Relaxed structures from a DFT study of a vacancy of Se in free-standing monolayer 1T-HfSe2

They can include metastable forms and reference structures, such as a clean host or a free molecule. Learned potentials proposed many of the starting structures, and made any amorphous part.

A slab (Hf36Se71, charge +2), relaxed in r2SCAN+rVV10:
107
Lattice="22.5286 0 0 -11.2643 19.5103 0 0 0 19" pbc="T T F"
Se 3.942 4.443 7.801
Se 18.579 4.444 7.802
Se 11.261 17.122 7.805
Se 1.826 1.11 7.919
Se 5.665 1.099 7.947
Se 16.859 1.099 7.95
Se 20.698 1.11 7.92
Se -0.003 4.277 7.915
Se -1.913 7.608 7.942
Se 1.907 7.608 7.941
Se -7.51 17.303 7.947
Se 7.504 17.303 7.949
Se 9.398 1.1 8.012
Se 13.126 1.1 8.014
Se 7.552 4.361 8.013
Se 11.262 4.356 8.043
Se 14.972 4.36 8.016
Se 5.676 7.611 8.01
Se 16.847 7.611 8.012
Se -3.779 10.842 8.007
Se 3.774 10.842 8.006
Se 7.527 10.828 8.04
Se 14.997 10.828 8.041
Se -0.003 10.852 7.972
Se 9.386 14.039 8.015
Se 13.138 14.039 8.014
Se -5.644 14.071 8.009
Se -1.88 14.091 7.999
Se 1.876 14.092 8
Se 5.639 14.072 8.01
Se -3.747 17.336 7.978
Se -0.002 17.343 8.003
Se 3.742 17.337 7.98
Se 9.4 7.595 8.066
Se 13.124 7.595 8.067
Se 11.262 10.821 8.067
Hf 2.154 3.412 9.167
Hf 20.368 3.412 9.166
Hf 11.262 19.186 9.17
Hf -0.002 6.516 9.428
Hf -7.5 19.502 9.435
Hf 7.495 19.501 9.438
Hf 5.736 3.243 9.546
Hf 16.787 3.243 9.549
Hf -3.804 6.598 9.544
Hf 3.801 6.598 9.542
Hf -1.869 9.774 9.52
Hf 1.864 9.773 9.519
Hf -9.33 16.168 9.548
Hf 9.326 16.168 9.55
Hf -5.612 16.257 9.525
Hf 5.608 16.256 9.527
Hf -3.746 19.49 9.526
Hf 3.741 19.49 9.529
Hf 9.414 3.249 9.592
Hf 13.109 3.249 9.594
Hf 7.532 6.516 9.618
Hf 11.262 6.511 9.639
Hf 14.993 6.516 9.62
Hf 9.392 9.749 9.638
Hf 13.132 9.749 9.638
Hf -5.648 9.78 9.589
Hf 5.643 9.78 9.588
Hf -7.495 12.981 9.591
Hf -3.746 13.012 9.559
Hf -0.002 13.014 9.556
Hf 3.741 13.012 9.559
Hf 7.491 12.98 9.592
Hf 11.262 12.977 9.621
Hf -1.872 16.253 9.56
Hf 1.868 16.253 9.561
Hf -0.002 19.496 9.564
Se 3.657 2.215 10.942
Se 18.868 2.216 10.943
Se -1.872 5.314 10.938
Se 1.868 5.314 10.938
Se -9.477 18.485 10.944
Se 9.474 18.485 10.945
Se 7.491 2.148 11.123
Se 15.032 2.148 11.126
Se 5.606 5.407 11.097
Se 16.918 5.407 11.099
Se -0.002 8.616 11.051
Se -3.732 8.667 11.119
Se 3.727 8.667 11.117
Se -5.619 11.93 11.148
Se -1.873 11.907 11.107
Se 1.868 11.907 11.107
Se 5.614 11.929 11.147
Se -7.502 15.196 11.123
Se -3.766 15.185 11.11
Se -0.003 15.172 11.12
Se 3.76 15.185 11.111
Se 7.498 15.196 11.124
Se 11.262 15.199 11.101
Se -1.896 18.426 11.112
Se 1.889 18.426 11.113
Se -5.682 18.452 11.058
Se 5.677 18.452 11.061
Se 11.261 2.15 11.152
Se 9.379 5.404 11.172
Se 13.143 5.404 11.173
Se 7.49 8.674 11.17
Se 11.262 8.671 11.199
Se 15.033 8.675 11.171
Se 9.373 11.933 11.172
Se 13.151 11.934 11.172

A slab (Hf36Se71), relaxed in r2SCAN+rVV10:
107
Lattice="22.5286 0 0 -11.2643 19.5103 0 0 0 19" pbc="T T F"
Se 3.94 4.441 7.804
Se 18.595 4.44 7.811
Se 11.266 17.133 7.814
Se 1.826 1.111 7.959
Se 5.664 1.092 7.961
Se 9.401 1.095 8.015
Se 13.133 1.095 8.016
Se 16.87 1.093 7.964
Se 20.707 1.113 7.963
Se 0.001 4.275 7.958
Se 7.556 4.36 8.01
Se 11.267 4.35 8.017
Se 14.979 4.359 8.013
Se -1.899 7.607 7.963
Se 1.902 7.608 7.961
Se 5.678 7.612 8.009
Se 9.401 7.593 8.048
Se 13.133 7.593 8.049
Se 16.856 7.611 8.012
Se -3.769 10.842 8.015
Se 0.002 10.848 7.979
Se 3.773 10.843 8.014
Se 7.526 10.832 8.016
Se 11.267 10.826 8.049
Se 15.008 10.831 8.016
Se 9.389 14.042 8.014
Se 13.144 14.041 8.013
Se -5.635 14.074 8.015
Se -1.876 14.09 8.009
Se 1.881 14.09 8.009
Se 5.639 14.074 8.016
Se -7.502 17.31 7.963
Se -3.744 17.337 7.979
Se 0.003 17.343 8.009
Se 3.75 17.338 7.98
Se 7.507 17.311 7.965
Hf 2.168 3.417 9.201
Hf 20.366 3.417 9.21
Hf 11.267 19.177 9.214
Hf 5.747 3.246 9.55
Hf 0.002 6.518 9.468
Hf -1.87 9.772 9.538
Hf 1.874 9.772 9.538
Hf -5.612 16.254 9.538
Hf 5.617 16.254 9.539
Hf -7.494 19.502 9.468
Hf -3.739 19.496 9.538
Hf 3.745 19.496 9.539
Hf 7.5 19.502 9.47
Hf 16.788 3.246 9.555
Hf 9.422 3.255 9.588
Hf 13.114 3.254 9.589
Hf 7.538 6.517 9.607
Hf 11.267 6.514 9.619
Hf 14.995 6.517 9.609
Hf -3.805 6.601 9.555
Hf 3.809 6.602 9.55
Hf 9.399 9.749 9.618
Hf 13.135 9.749 9.619
Hf 5.654 9.78 9.587
Hf 16.88 9.779 9.589
Hf -7.495 12.977 9.589
Hf -3.745 13.011 9.567
Hf 0.003 13.013 9.566
Hf 3.75 13.011 9.567
Hf 7.499 12.978 9.589
Hf 11.266 12.975 9.61
Hf -9.326 16.163 9.556
Hf 9.33 16.164 9.558
Hf -1.869 16.254 9.566
Hf 1.874 16.255 9.566
Hf 0.003 19.501 9.568
Se 3.676 2.215 10.965
Se 18.857 2.213 10.971
Se -1.874 5.326 10.971
Se 1.88 5.324 10.965
Se -9.463 18.473 10.973
Se 9.469 18.473 10.974
Se 7.5 2.154 11.143
Se 11.266 2.15 11.149
Se 15.033 2.153 11.147
Se 5.625 5.413 11.1
Se 16.908 5.414 11.104
Se 0.003 8.622 11.077
Se -3.735 8.668 11.146
Se 3.74 8.667 11.143
Se -5.615 11.931 11.148
Se -1.87 11.911 11.119
Se 1.875 11.911 11.119
Se 5.62 11.93 11.148
Se -7.5 15.19 11.146
Se -3.76 15.184 11.119
Se 0.002 15.174 11.138
Se 3.764 15.184 11.119
Se 7.505 15.19 11.148
Se 11.267 15.183 11.106
Se -5.671 18.45 11.076
Se -1.888 18.427 11.119
Se 1.892 18.427 11.12
Se 5.676 18.45 11.078
Se 9.387 5.409 11.162
Se 13.145 5.409 11.163
Se 7.502 8.674 11.161
Se 11.266 8.671 11.196
Se 15.031 8.675 11.163
Se 9.381 11.928 11.163
Se 13.153 11.928 11.163

A slab (Hf36Se71, net moment 2 μB), relaxed in r2SCAN+rVV10:
107
Lattice="22.5286 0 0 -11.2643 19.5103 0 0 0 19" pbc="T T F"
Se 3.936 4.441 7.818
Se 18.59 4.441 7.814
Se 11.263 17.131 7.815
Se 20.703 1.114 7.95
Se 1.823 1.115 7.953
Se 5.662 1.097 7.952
Se 9.397 1.097 8.007
Se 13.128 1.097 8.002
Se 16.863 1.098 7.954
Se 0 4.273 7.955
Se 7.55 4.358 8.01
Se 11.262 4.351 8.023
Se 14.975 4.358 8.007
Se -1.906 7.608 7.955
Se 1.904 7.607 7.953
Se 5.672 7.611 8.009
Se 9.397 7.593 8.041
Se 13.126 7.594 8.044
Se 16.852 7.611 8
Se -3.773 10.841 8.007
Se -0.002 10.848 7.979
Se 3.772 10.84 8.01
Se 7.522 10.829 8.023
Se 11.262 10.822 8.045
Se 15.002 10.829 8.02
Se 9.384 14.041 8.006
Se 13.14 14.041 8
Se -5.639 14.074 8.005
Se -1.879 14.089 7.993
Se 1.876 14.09 7.999
Se 5.636 14.072 8.003
Se -7.506 17.307 7.955
Se -3.748 17.336 7.978
Se -0.001 17.341 8
Se 3.744 17.336 7.978
Se 7.505 17.306 7.956
Hf 2.16 3.416 9.207
Hf 20.367 3.419 9.205
Hf 11.266 19.182 9.206
Hf -0.001 6.523 9.458
Hf -3.81 6.605 9.549
Hf -1.872 9.776 9.531
Hf 1.87 9.776 9.532
Hf -9.328 16.16 9.549
Hf -5.612 16.253 9.53
Hf 5.61 16.252 9.532
Hf -7.493 19.5 9.457
Hf -3.74 19.493 9.531
Hf 3.738 19.494 9.531
Hf 7.491 19.5 9.454
Hf 5.742 3.247 9.555
Hf 16.784 3.249 9.551
Hf 9.416 3.253 9.587
Hf 13.109 3.253 9.585
Hf 7.536 6.519 9.608
Hf 11.263 6.513 9.618
Hf 14.99 6.519 9.604
Hf 3.806 6.602 9.555
Hf 9.395 9.749 9.618
Hf 13.132 9.749 9.616
Hf -5.65 9.783 9.583
Hf 5.648 9.78 9.587
Hf -7.494 12.977 9.582
Hf -3.745 13.012 9.559
Hf -0.001 13.015 9.559
Hf 3.743 13.011 9.561
Hf 7.494 12.977 9.586
Hf 11.264 12.974 9.604
Hf 9.328 16.163 9.55
Hf -1.871 16.254 9.558
Hf 1.869 16.254 9.558
Hf -0.002 19.499 9.559
Se 3.671 2.212 10.966
Se 18.857 2.213 10.963
Se -1.876 5.326 10.968
Se 1.874 5.325 10.968
Se -9.467 18.476 10.967
Se 9.466 18.477 10.964
Se 7.501 2.152 11.133
Se 11.264 2.152 11.144
Se 15.03 2.153 11.131
Se 5.62 5.413 11.109
Se 16.908 5.413 11.1
Se -0.001 8.625 11.07
Se -3.735 8.673 11.131
Se 3.736 8.673 11.134
Se -1.872 11.912 11.114
Se 1.871 11.912 11.121
Se 5.618 11.932 11.147
Se -7.499 15.192 11.13
Se -3.762 15.185 11.112
Se 0.001 15.176 11.124
Se 3.761 15.186 11.113
Se 7.502 15.193 11.132
Se 11.264 15.189 11.098
Se -5.673 18.45 11.07
Se -1.89 18.427 11.12
Se 1.89 18.427 11.114
Se 5.674 18.451 11.071
Se 9.386 5.408 11.163
Se 13.144 5.409 11.165
Se 7.499 8.677 11.162
Se 11.266 8.672 11.186
Se 15.03 8.677 11.157
Se -5.618 11.932 11.15
Se 9.379 11.931 11.165
Se 13.152 11.93 11.159

A slab (Hf36Se71), relaxed in r2SCAN+rVV10:
107
Lattice="22.5286 0 0 -11.2643 19.5103 0 0 0 19" pbc="T T F"
Se 1.939 1.05 7.829
Se 20.592 1.05 7.829
Se 0.001 4.406 7.829
Se 3.766 4.342 7.931
Se 18.765 4.342 7.932
Se 11.265 17.332 7.933
Se 5.663 1.093 7.98
Se 9.395 1.089 8.042
Se 13.136 1.09 8.042
Se 16.867 1.093 7.98
Se 7.515 4.341 8.028
Se 15.016 4.341 8.028
Se -1.898 7.61 7.98
Se 1.9 7.61 7.98
Se 5.639 7.59 8.028
Se 16.892 7.589 8.028
Se -3.761 10.844 8.042
Se 0.001 10.849 8.028
Se 3.763 10.844 8.042
Se -5.632 14.084 8.042
Se -1.877 14.091 8.048
Se 1.879 14.091 8.048
Se 5.634 14.084 8.042
Se 9.39 14.086 8.029
Se 13.141 14.087 8.029
Se -7.501 17.314 7.981
Se -3.747 17.339 8.028
Se 0.001 17.344 8.048
Se 3.748 17.339 8.028
Se 7.503 17.314 7.981
Se 11.265 4.339 8.052
Se 9.391 7.59 8.056
Se 13.14 7.59 8.056
Se 7.513 10.839 8.052
Se 11.265 10.837 8.056
Se 15.018 10.839 8.052
Hf 0.001 0.057 9.337
Hf -1.829 3.225 9.337
Hf 1.832 3.227 9.336
Hf 3.743 0.007 9.475
Hf 18.786 0.008 9.475
Hf 5.613 3.245 9.546
Hf 16.917 3.247 9.546
Hf -3.738 6.491 9.547
Hf 0.001 6.491 9.474
Hf 3.742 6.492 9.546
Hf -9.391 16.28 9.547
Hf 9.392 16.281 9.547
Hf 7.501 -0.002 9.579
Hf 11.265 0.001 9.603
Hf 15.03 -0.001 9.579
Hf 9.382 3.251 9.601
Hf 13.148 3.251 9.602
Hf 7.501 6.498 9.597
Hf 11.265 6.503 9.614
Hf 15.029 6.5 9.597
Hf -1.869 9.749 9.579
Hf 1.871 9.749 9.579
Hf -5.627 9.752 9.601
Hf 5.629 9.753 9.602
Hf 9.387 9.756 9.614
Hf 13.144 9.758 9.614
Hf -7.51 13.014 9.602
Hf -3.754 13.008 9.604
Hf 0.001 13.006 9.602
Hf 3.756 13.008 9.604
Hf 7.513 13.014 9.602
Hf 11.265 13.018 9.597
Hf -5.634 16.27 9.579
Hf -1.878 16.26 9.602
Hf 1.88 16.261 9.602
Hf 5.636 16.269 9.579
Se 3.626 2.182 11.019
Se 18.905 2.181 11.019
Se -1.822 5.302 11.019
Se 1.824 5.302 11.018
Se -9.462 18.534 11.019
Se 9.464 18.534 11.019
Se 7.467 2.17 11.13
Se 15.063 2.17 11.13
Se 5.598 5.4 11.117
Se 16.933 5.4 11.117
Se -3.733 8.634 11.13
Se 0.001 8.619 11.101
Se 3.735 8.634 11.13
Se -1.876 11.909 11.15
Se 1.878 11.909 11.15
Se -7.531 15.213 11.13
Se -3.766 15.183 11.15
Se 3.769 15.183 11.15
Se 7.533 15.213 11.13
Se 11.265 15.217 11.118
Se -1.889 18.435 11.15
Se 1.891 18.435 11.15
Se -5.677 18.454 11.101
Se 5.679 18.454 11.101
Se 11.265 2.172 11.158
Se 9.376 5.416 11.16
Se 13.154 5.416 11.16
Se 7.501 8.664 11.16
Se 11.265 8.672 11.171
Se 15.03 8.664 11.16
Se -5.634 11.922 11.158
Se 5.636 11.922 11.158
Se 9.39 11.936 11.16
Se 13.14 11.936 11.16
Se 0.001 15.176 11.159

A slab (Hf36Se71, charge +1, net moment 1 μB), relaxed in r2SCAN+rVV10:
107
Lattice="22.5286 0 0 -11.2643 19.5103 0 0 0 19" pbc="T T F"
Se 3.943 4.443 7.811
Se 18.589 4.444 7.808
Se 11.267 17.129 7.8
Se 1.829 1.116 7.941
Se 20.704 1.116 7.938
Se 0.002 4.277 7.944
Se 7.507 17.31 7.947
Se 5.666 1.1 7.957
Se 9.399 1.101 8.015
Se 13.13 1.101 8.013
Se 16.866 1.1 7.953
Se 7.554 4.361 8.019
Se 11.265 4.354 8.033
Se 14.977 4.362 8.016
Se -1.903 7.606 7.958
Se 1.907 7.606 7.958
Se 5.677 7.609 8.016
Se 16.854 7.611 8.015
Se -3.772 10.84 8.012
Se 0.001 10.847 7.977
Se 3.775 10.839 8.011
Se 7.527 10.827 8.026
Se 15.005 10.828 8.027
Se 9.389 14.04 8.005
Se 13.143 14.04 8.007
Se -5.637 14.073 8.009
Se -1.877 14.09 8
Se 1.879 14.09 7.999
Se 5.64 14.072 8.005
Se -7.503 17.311 7.951
Se -3.745 17.34 7.976
Se 0 17.346 8.001
Se 3.747 17.339 7.972
Se 9.401 7.592 8.061
Se 13.13 7.593 8.06
Se 11.266 10.821 8.055
Hf 2.164 3.416 9.193
Hf 20.368 3.416 9.19
Hf 11.266 19.182 9.185
Hf 7.499 19.503 9.448
Hf 0.002 6.517 9.458
Hf -1.868 9.773 9.532
Hf 1.871 9.773 9.532
Hf -9.326 16.166 9.544
Hf 9.329 16.166 9.542
Hf -5.611 16.257 9.528
Hf 5.614 16.256 9.523
Hf -7.496 19.504 9.453
Hf -3.742 19.494 9.533
Hf 3.744 19.494 9.528
Hf 5.743 3.246 9.556
Hf 16.788 3.246 9.552
Hf 9.419 3.253 9.596
Hf 13.112 3.253 9.594
Hf 7.536 6.518 9.62
Hf 11.266 6.514 9.633
Hf 14.995 6.518 9.619
Hf -3.803 6.601 9.554
Hf 3.806 6.601 9.555
Hf 13.134 9.75 9.628
Hf -5.647 9.781 9.591
Hf 5.65 9.781 9.59
Hf 9.397 9.75 9.628
Hf -7.494 12.98 9.586
Hf -3.744 13.012 9.56
Hf 0.001 13.014 9.558
Hf 3.747 13.012 9.557
Hf 7.497 12.979 9.583
Hf 11.266 12.978 9.608
Hf -1.869 16.255 9.558
Hf 1.872 16.255 9.556
Hf 0.001 19.5 9.563
Se 3.668 2.213 10.96
Se 18.863 2.212 10.956
Se -1.873 5.319 10.96
Se 1.876 5.32 10.962
Se -9.471 18.477 10.953
Se 9.472 18.477 10.951
Se 7.498 2.149 11.139
Se 15.034 2.149 11.135
Se 5.618 5.411 11.107
Se 16.914 5.409 11.104
Se 0.002 8.623 11.069
Se -3.733 8.67 11.136
Se 3.736 8.671 11.136
Se -5.616 11.934 11.147
Se -1.87 11.913 11.112
Se 1.874 11.913 11.111
Se 5.619 11.935 11.144
Se -7.501 15.195 11.129
Se -3.761 15.186 11.111
Se 0.002 15.175 11.123
Se 3.765 15.187 11.107
Se 7.503 15.195 11.126
Se 11.265 15.193 11.094
Se -5.675 18.45 11.067
Se -1.889 18.425 11.113
Se 1.893 18.425 11.111
Se 5.678 18.45 11.061
Se 11.267 2.148 11.152
Se 9.386 5.407 11.173
Se 13.146 5.406 11.172
Se 7.499 8.678 11.169
Se 11.266 8.673 11.2
Se 15.033 8.677 11.169
Se 9.378 11.934 11.163
Se 13.152 11.934 11.164

A slab (Hf36Se71, charge +2), relaxed in HSE06:
107
Lattice="22.623 0 0 -11.3115 19.5921 0 0 0 19" pbc="T T F"
Se 3.972 4.468 7.794
Se 18.654 4.468 7.795
Se 11.313 17.184 7.798
Se 1.833 1.118 7.922
Se 5.692 1.106 7.942
Se 16.935 1.106 7.943
Se 20.793 1.118 7.922
Se 0.002 4.29 7.919
Se -1.918 7.639 7.94
Se 1.921 7.639 7.94
Se -7.539 17.375 7.944
Se 7.543 17.375 7.944
Se 9.44 1.107 8.005
Se 13.186 1.107 8.005
Se 7.589 4.382 8.011
Se 11.313 4.377 8.041
Se 15.037 4.382 8.012
Se 5.707 7.644 8.011
Se 16.92 7.644 8.011
Se -3.793 10.885 8.004
Se 0.002 10.894 7.968
Se 3.796 10.885 8.004
Se 7.564 10.872 8.041
Se 15.062 10.872 8.042
Se -5.666 14.129 8.006
Se -1.886 14.148 7.991
Se 1.889 14.148 7.991
Se 5.669 14.129 8.006
Se 9.431 14.095 8.014
Se 13.196 14.095 8.014
Se -3.76 17.409 7.97
Se 0.002 17.416 7.992
Se 3.764 17.409 7.97
Se 9.444 7.628 8.069
Se 13.182 7.628 8.069
Se 11.313 10.866 8.07
Hf 2.178 3.434 9.161
Hf 20.447 3.433 9.161
Hf 11.313 19.255 9.164
Hf 0.002 6.544 9.427
Hf -7.527 19.584 9.431
Hf 7.53 19.584 9.431
Hf 5.769 3.259 9.543
Hf 16.856 3.259 9.543
Hf -3.82 6.629 9.542
Hf 3.825 6.63 9.542
Hf -1.873 9.815 9.518
Hf 1.877 9.815 9.518
Hf 0.002 13.069 9.549
Hf -9.365 16.231 9.547
Hf 9.368 16.232 9.546
Hf -5.632 16.325 9.521
Hf 5.635 16.325 9.521
Hf -3.756 19.572 9.52
Hf 3.76 19.572 9.521
Hf 9.459 3.263 9.59
Hf 13.167 3.263 9.591
Hf 7.569 6.544 9.622
Hf 11.314 6.539 9.643
Hf 15.058 6.545 9.623
Hf -5.669 9.823 9.591
Hf 5.672 9.823 9.59
Hf 9.436 9.79 9.643
Hf 13.19 9.791 9.644
Hf -7.523 13.034 9.592
Hf 7.527 13.034 9.592
Hf 11.313 13.03 9.625
Hf -3.758 13.067 9.554
Hf 3.761 13.067 9.554
Hf -1.876 16.321 9.551
Hf 1.88 16.321 9.55
Hf 0.002 19.578 9.554
Se 3.678 2.227 10.938
Se 18.948 2.227 10.938
Se -1.88 5.335 10.936
Se 1.883 5.336 10.936
Se -9.515 18.56 10.94
Se 9.518 18.56 10.94
Se 7.528 2.155 11.121
Se 11.313 2.156 11.149
Se 15.098 2.155 11.122
Se 5.634 5.428 11.098
Se 16.992 5.428 11.099
Se -3.743 8.704 11.121
Se 0.002 8.651 11.051
Se 3.746 8.704 11.12
Se -5.637 11.982 11.149
Se -1.876 11.959 11.104
Se 1.879 11.959 11.104
Se 5.64 11.981 11.149
Se 0.002 15.237 11.112
Se -7.528 15.261 11.124
Se -3.776 15.25 11.105
Se 3.779 15.25 11.105
Se 7.531 15.26 11.123
Se 11.313 15.264 11.103
Se -5.702 18.531 11.054
Se -1.899 18.503 11.105
Se 1.902 18.503 11.105
Se 5.705 18.531 11.054
Se 9.423 5.424 11.176
Se 13.203 5.424 11.176
Se 7.525 8.711 11.176
Se 11.313 8.706 11.206
Se 15.101 8.711 11.176
Se 9.415 11.984 11.178
Se 13.211 11.984 11.178

A slab (Hf36Se71, charge +1, net moment 1 μB), relaxed in HSE06:
107
Lattice="22.623 0 0 -11.3115 19.5921 0 0 0 19" pbc="T T F"
Se 3.966 4.467 7.801
Se 18.657 4.468 7.795
Se 11.313 17.189 7.794
Se 1.831 1.123 7.941
Se 5.689 1.105 7.949
Se 16.935 1.104 7.946
Se 20.794 1.121 7.937
Se 0.002 4.291 7.942
Se -1.913 7.641 7.948
Se -7.537 17.38 7.948
Se 7.538 17.38 7.946
Se 9.439 1.106 8.009
Se 13.185 1.106 8.008
Se 7.588 4.383 8.012
Se 11.312 4.375 8.028
Se 15.035 4.383 8.009
Se 1.916 7.64 7.95
Se 5.704 7.646 8.012
Se 16.92 7.646 8.009
Se -3.79 10.887 8.008
Se 0.001 10.894 7.972
Se 3.792 10.887 8.009
Se 7.56 10.874 8.029
Se 15.064 10.875 8.027
Se -5.663 14.131 8.008
Se -1.886 14.15 7.996
Se 1.888 14.149 7.996
Se 5.665 14.131 8.008
Se 9.428 14.094 8.009
Se 13.196 14.095 8.01
Se -3.762 17.412 7.972
Se 0 17.418 7.996
Se 3.763 17.411 7.97
Se 9.441 7.628 8.061
Se 13.183 7.628 8.06
Se 11.312 10.868 8.06
Hf 2.182 3.438 9.186
Hf 20.442 3.437 9.177
Hf 11.312 19.25 9.176
Hf 0.001 6.547 9.445
Hf -7.528 19.585 9.444
Hf 7.529 19.585 9.44
Hf 5.771 3.262 9.547
Hf 16.852 3.263 9.543
Hf -3.825 6.633 9.543
Hf 3.827 6.633 9.547
Hf -1.878 9.815 9.526
Hf 1.879 9.815 9.527
Hf -9.365 16.228 9.544
Hf 9.366 16.229 9.542
Hf -5.636 16.324 9.526
Hf 5.637 16.324 9.524
Hf -3.757 19.577 9.526
Hf 3.759 19.577 9.524
Hf 9.459 3.269 9.591
Hf 13.164 3.269 9.589
Hf 7.569 6.547 9.618
Hf 11.312 6.543 9.634
Hf 15.055 6.547 9.616
Hf 5.676 9.824 9.591
Hf 9.437 9.79 9.634
Hf 13.187 9.791 9.633
Hf 16.949 9.824 9.589
Hf -7.526 13.032 9.589
Hf 7.528 13.032 9.589
Hf 11.312 13.029 9.616
Hf -3.761 13.067 9.557
Hf 0.001 13.069 9.554
Hf 3.763 13.067 9.557
Hf -1.878 16.324 9.554
Hf 1.879 16.324 9.553
Hf 0.001 19.583 9.557
Se 18.939 2.227 10.946
Se -1.885 5.343 10.947
Se -9.513 18.554 10.946
Se 9.513 18.554 10.945
Se 3.686 2.226 10.951
Se 1.886 5.345 10.952
Se 7.529 2.16 11.133
Se 11.313 2.158 11.148
Se 15.096 2.16 11.13
Se 5.64 5.433 11.102
Se 16.985 5.433 11.098
Se -3.749 8.705 11.131
Se 0 8.655 11.061
Se 3.75 8.706 11.133
Se -5.639 11.983 11.147
Se -1.878 11.961 11.108
Se 1.879 11.962 11.109
Se 5.64 11.984 11.148
Se 0.001 15.239 11.12
Se -7.532 15.259 11.131
Se -3.777 15.251 11.108
Se 3.779 15.251 11.107
Se 7.533 15.259 11.13
Se 11.312 15.258 11.098
Se -5.701 18.531 11.06
Se -1.898 18.505 11.108
Se 1.9 18.505 11.107
Se 5.703 18.531 11.058
Se 9.424 5.429 11.172
Se 13.201 5.429 11.17
Se 7.528 8.713 11.172
Se 11.312 8.708 11.206
Se 15.097 8.712 11.17
Se 9.417 11.984 11.171
Se 13.208 11.983 11.17

A slab (Hf36Se71), relaxed in HSE06:
107
Lattice="22.623 0 0 -11.3115 19.5921 0 0 0 19" pbc="T T F"
Se 3.961 4.464 7.805
Se 18.659 4.465 7.795
Se 11.311 17.191 7.792
Se 1.829 1.123 7.959
Se 5.685 1.101 7.958
Se 9.437 1.103 8.012
Se 13.183 1.102 8.01
Se 16.935 1.1 7.952
Se 20.794 1.122 7.953
Se 0.001 4.288 7.961
Se 7.586 4.381 8.014
Se 11.31 4.371 8.017
Se 15.034 4.381 8.008
Se -1.91 7.64 7.956
Se 1.91 7.639 7.959
Se 5.702 7.645 8.014
Se 16.919 7.645 8.009
Se -3.789 10.887 8.012
Se 0 10.891 7.974
Se 3.788 10.886 8.013
Se 7.555 10.874 8.018
Se 15.066 10.875 8.016
Se -5.663 14.132 8.012
Se -1.888 14.148 8.002
Se 1.886 14.148 8.001
Se 5.661 14.132 8.01
Se 9.426 14.094 8.008
Se 13.195 14.095 8.009
Se -7.536 17.383 7.956
Se -3.765 17.411 7.973
Se -0.001 17.417 8.001
Se 3.763 17.411 7.97
Se 7.534 17.382 7.951
Se 9.437 7.626 8.055
Se 13.183 7.626 8.053
Se 11.31 10.869 8.054
Hf 2.185 3.439 9.205
Hf 20.435 3.439 9.194
Hf 11.311 19.243 9.189
Hf 16.848 3.262 9.545
Hf -0.001 6.547 9.461
Hf -3.828 6.633 9.546
Hf -1.882 9.813 9.534
Hf 1.88 9.813 9.535
Hf -9.366 16.225 9.546
Hf 9.364 16.226 9.543
Hf -5.639 16.322 9.533
Hf 5.638 16.322 9.53
Hf -7.528 19.584 9.46
Hf -3.758 19.579 9.534
Hf 3.757 19.579 9.53
Hf 7.527 19.584 9.453
Hf 5.772 3.262 9.553
Hf 9.459 3.271 9.591
Hf 13.163 3.27 9.588
Hf 7.568 6.546 9.616
Hf 11.311 6.543 9.626
Hf 15.053 6.546 9.611
Hf 3.827 6.633 9.553
Hf 5.676 9.822 9.592
Hf 9.436 9.789 9.627
Hf 13.185 9.789 9.626
Hf 16.945 9.822 9.589
Hf 7.528 13.03 9.588
Hf 11.31 13.028 9.611
Hf 15.093 13.029 9.589
Hf -3.764 13.065 9.562
Hf -0.001 13.067 9.559
Hf 3.763 13.065 9.561
Hf -1.88 16.323 9.558
Hf 1.879 16.323 9.557
Hf -0.001 19.584 9.56
Se 3.69 2.224 10.966
Se 18.932 2.225 10.957
Se -1.89 5.347 10.959
Se 1.887 5.349 10.966
Se -9.512 18.548 10.957
Se 9.509 18.548 10.954
Se 7.529 2.161 11.147
Se 11.312 2.157 11.148
Se 15.093 2.162 11.142
Se 5.645 5.436 11.106
Se 16.977 5.435 11.099
Se -3.753 8.704 11.143
Se -0.001 8.657 11.072
Se 3.751 8.705 11.147
Se -5.641 11.982 11.148
Se -1.881 11.962 11.114
Se 1.879 11.962 11.115
Se 5.639 11.983 11.149
Se -3.778 15.249 11.114
Se 0 15.238 11.13
Se 3.777 15.249 11.112
Se -7.536 15.255 11.143
Se 7.534 15.256 11.141
Se 11.31 15.25 11.099
Se -5.701 18.529 11.071
Se -1.898 18.504 11.114
Se 1.898 18.504 11.112
Se 5.7 18.529 11.067
Se 9.424 5.43 11.17
Se 13.198 5.43 11.167
Se 7.53 8.712 11.17
Se 11.311 8.707 11.208
Se 15.092 8.711 11.167
Se 9.416 11.981 11.167
Se 13.205 11.98 11.167
